Relaxed structures from a DFT study of Al on Ga's site at the antiphase boundary on (110) in GaP (F-43m); after sliding sideways from the ideal structure

They can include metastable forms, forms that only their symmetry keeps from distorting, and reference structures, such as a clean host or a free molecule. Many lattices were held, and may come from another functional. Learned potentials proposed many of the starting structures, and made any amorphous part.

A periodic cell with the fault and a point defect at one site (1 Al, 107 Ga and 108 P atoms), relaxed in r2SCAN:
216
Lattice="0 10.9329 0 -11.5961 0 0 0 0 34.8195" pbc="T T T"
P -7.732 4.306 0.942
P -3.867 4.306 0.942
P -0.001 4.306 0.942
P -7.732 9.773 0.942
P -3.867 9.773 0.942
P -0.001 9.773 0.942
Ga -9.665 2.941 0.959
Ga -5.799 2.941 0.959
Ga -1.934 2.941 0.959
Ga -9.665 8.407 0.959
Ga -5.799 8.407 0.959
Ga -1.934 8.407 0.959
Ga -7.731 0.208 2.864
Ga -3.866 0.208 2.864
Ga 0 0.208 2.864
P -9.664 1.575 2.904
P -5.798 1.575 2.904
P -1.933 1.575 2.904
Ga -7.731 5.674 2.864
Ga -3.866 5.675 2.864
Ga 0 5.674 2.864
P -9.664 7.041 2.904
P -5.798 7.041 2.904
P -1.933 7.041 2.904
Ga -9.663 2.958 4.84
Ga -5.797 2.958 4.84
Ga -1.932 2.958 4.84
P -7.73 4.318 4.787
P -3.865 4.318 4.787
P 0.001 4.318 4.787
Ga -9.663 8.424 4.84
Ga -5.797 8.425 4.84
Ga -1.932 8.425 4.84
P -7.73 9.784 4.787
P -3.864 9.784 4.787
P 0.001 9.784 4.787
Ga -11.595 0.088 6.799
Ga -7.729 0.088 6.799
Ga -3.864 0.089 6.798
P -9.662 1.506 6.76
P -5.796 1.506 6.759
P -1.931 1.507 6.759
Ga -11.594 5.555 6.799
Ga -7.729 5.555 6.799
Ga -3.864 5.555 6.799
P -9.662 6.973 6.759
P -5.796 6.973 6.759
P -1.931 6.973 6.759
Ga -11.593 4.01 8.645
Ga -7.728 4.01 8.644
Ga -3.862 4.011 8.644
Ga -11.593 9.477 8.644
Ga -7.728 9.477 8.644
Ga -3.862 9.477 8.644
P -9.66 2.593 8.684
P -5.795 2.593 8.684
P -1.93 2.593 8.684
P -9.66 8.059 8.684
P -5.795 8.059 8.684
P -1.93 8.059 8.684
Ga -9.661 1.141 10.603
Ga -5.796 1.141 10.603
Ga -1.93 1.141 10.603
Ga -9.661 6.606 10.603
Ga -5.796 6.607 10.603
Ga -1.93 6.606 10.603
P -11.593 5.247 10.657
P -7.728 5.247 10.657
P -3.863 5.248 10.656
P -11.594 10.714 10.656
P -7.728 10.714 10.656
P -3.863 10.714 10.656
P -9.661 2.523 12.54
P -5.796 2.524 12.539
P -1.931 2.524 12.539
P -9.661 7.991 12.539
P -5.796 7.99 12.539
P -1.931 7.99 12.539
Ga -11.594 3.891 12.579
Ga -7.729 3.89 12.579
Ga -3.863 3.89 12.578
Ga -11.594 9.357 12.578
Ga -7.728 9.357 12.578
Ga -3.863 9.357 12.578
Ga -9.661 1.157 14.485
Ga -5.796 1.157 14.484
Ga -1.932 1.157 14.484
P -11.593 5.257 14.506
P -7.729 5.258 14.501
P -3.864 5.258 14.501
Ga -9.661 6.625 14.483
Ga -5.796 6.624 14.484
Ga -1.931 6.624 14.483
P -11.594 10.724 14.501
P -7.729 10.725 14.501
P -3.863 10.724 14.5
P -9.666 2.527 16.427
P -5.797 2.523 16.426
P -1.928 2.526 16.425
Al -11.595 3.891 16.426
Ga -7.728 3.89 16.426
Ga -3.865 3.89 16.425
P -9.662 7.99 16.426
P -5.797 7.99 16.426
P -1.932 7.99 16.425
Ga -7.73 9.358 16.426
Ga -3.864 9.358 16.426
Ga 0.001 9.358 16.425
P -3.866 5.259 18.35
P 0.001 5.257 18.345
Ga -9.662 1.157 18.368
Ga -5.798 1.158 18.369
Ga -1.934 1.157 18.367
P -7.73 5.258 18.351
Ga -9.662 6.625 18.369
Ga -5.798 6.625 18.368
Ga -1.933 6.625 18.368
P -7.73 10.725 18.351
P -3.866 10.725 18.351
P 0 10.725 18.35
P -9.664 2.525 20.312
P -5.798 2.525 20.313
P -1.934 2.525 20.312
Ga -7.731 3.891 20.274
Ga -3.866 3.892 20.273
Ga -0.001 3.892 20.273
P -9.664 7.992 20.313
P -5.799 7.991 20.313
P -1.933 7.991 20.312
Ga -7.731 9.358 20.274
Ga -3.866 9.357 20.274
Ga 0 9.358 20.273
Ga -9.665 1.142 22.249
Ga -5.799 1.142 22.25
Ga -1.934 1.142 22.249
P -7.732 5.249 22.196
P -3.866 5.249 22.195
P -0.001 5.248 22.195
Ga -9.664 6.608 22.249
Ga -5.799 6.608 22.249
Ga -1.934 6.608 22.249
P -7.732 10.716 22.196
P -3.866 10.715 22.195
P -0.001 10.715 22.195
P -9.665 2.594 24.168
P -5.799 2.594 24.169
P -1.935 2.594 24.168
Ga -7.732 4.012 24.208
Ga -3.867 4.012 24.207
Ga -0.002 4.012 24.207
P -9.665 8.06 24.168
P -5.8 8.06 24.168
P -1.934 8.06 24.168
Ga -7.733 9.478 24.208
Ga -3.867 9.479 24.207
Ga -0.001 9.478 24.207
Ga -7.732 0.089 26.054
Ga -3.867 0.089 26.054
Ga -0.002 0.089 26.054
P -9.665 1.507 26.093
P -5.8 1.507 26.093
P -1.934 1.508 26.093
Ga -7.732 5.556 26.054
Ga -3.867 5.556 26.054
Ga -0.002 5.556 26.053
P -9.665 6.974 26.093
P -5.8 6.974 26.093
P -1.934 6.974 26.093
Ga -9.666 2.959 28.012
Ga -5.8 2.959 28.013
Ga -1.935 2.959 28.013
Ga -9.666 8.425 28.013
Ga -5.8 8.425 28.013
Ga -1.935 8.425 28.013
P -7.733 4.318 28.066
P -3.868 4.319 28.066
P -0.002 4.319 28.066
P -7.733 9.785 28.066
P -3.867 9.785 28.066
P -0.002 9.785 28.066
P -9.666 1.575 29.949
P -5.801 1.575 29.949
P -1.935 1.575 29.949
P -9.666 7.041 29.949
P -5.801 7.042 29.949
P -1.935 7.042 29.949
Ga -7.733 0.209 29.989
Ga -3.868 0.209 29.989
Ga -0.003 0.209 29.989
Ga -7.733 5.675 29.989
Ga -3.868 5.675 29.989
Ga -0.003 5.675 29.989
Ga -9.666 2.941 31.894
Ga -5.801 2.941 31.894
Ga -1.936 2.941 31.894
P -7.734 4.307 31.911
P -3.868 4.307 31.911
P -0.003 4.307 31.911
Ga -9.666 8.408 31.894
Ga -5.801 8.408 31.895
Ga -1.935 8.408 31.894
P -7.734 9.773 31.911
P -3.868 9.773 31.911
P -0.003 9.773 31.911
Ga -7.733 0.208 33.836
Ga -3.868 0.208 33.836
Ga -0.003 0.207 33.836
P -9.666 1.575 33.836
P -5.801 1.575 33.836
P -1.935 1.575 33.836
Ga -7.733 5.674 33.836
Ga -3.868 5.674 33.836
Ga -0.002 5.674 33.836
P -9.666 7.041 33.836
P -5.801 7.041 33.836
P -1.935 7.041 33.836
